Relaxed structures: Im-3m Ta(110) on F-43m ZnS(110)

8 cells of Ta(110) on 3 of ZnS(110), with [001] along [1-1-2]; the film is strained by −0.2% and −0.2% in the plane and +0.2% along its normal. The learned potential PET-MAD placed the film on the substrate, for up to three pairs of terminations. DFT then relaxed up to 6 Å on each side of the interface, with the rest of the substrate held and the rest of the film rigid, and the same atoms of each slab alone.

The strained slab of Im-3m Ta(110) alone (Ta40), relaxed in r2SCAN+rVV10:
40
Lattice="3.7975 5.3705 0 -7.595 5.3705 0 0 0 22.4" pbc="T T F"
Ta -2.82 3.338 6.645
Ta 0.028 3.338 6.645
Ta -6.617 6.024 6.645
Ta -3.769 6.023 6.645
Ta -0.921 6.024 6.645
Ta 1.927 6.023 6.645
Ta -4.719 8.708 6.645
Ta -1.87 8.709 6.645
Ta -0.921 1.995 8.88
Ta -4.718 4.681 8.88
Ta -1.87 4.681 8.88
Ta 0.978 4.681 8.88
Ta -5.667 7.366 8.88
Ta -2.819 7.366 8.88
Ta 0.029 7.366 8.88
Ta -3.769 10.051 8.88
Ta -2.819 3.338 11.201
Ta 0.029 3.338 11.201
Ta -6.617 6.023 11.201
Ta -3.769 6.023 11.201
Ta -0.921 6.023 11.201
Ta 1.927 6.023 11.201
Ta -4.718 8.708 11.201
Ta -1.87 8.708 11.201
Ta -0.92 1.994 13.569
Ta -4.718 4.68 13.569
Ta -1.87 4.68 13.569
Ta 0.978 4.68 13.569
Ta -5.667 7.365 13.569
Ta -2.819 7.365 13.569
Ta 0.029 7.365 13.569
Ta -3.769 10.05 13.569
Ta -2.819 3.335 15.779
Ta 0.029 3.335 15.779
Ta -6.616 6.021 15.779
Ta -3.768 6.021 15.779
Ta -0.92 6.021 15.779
Ta 1.928 6.021 15.779
Ta -4.718 8.706 15.779
Ta -1.869 8.706 15.779
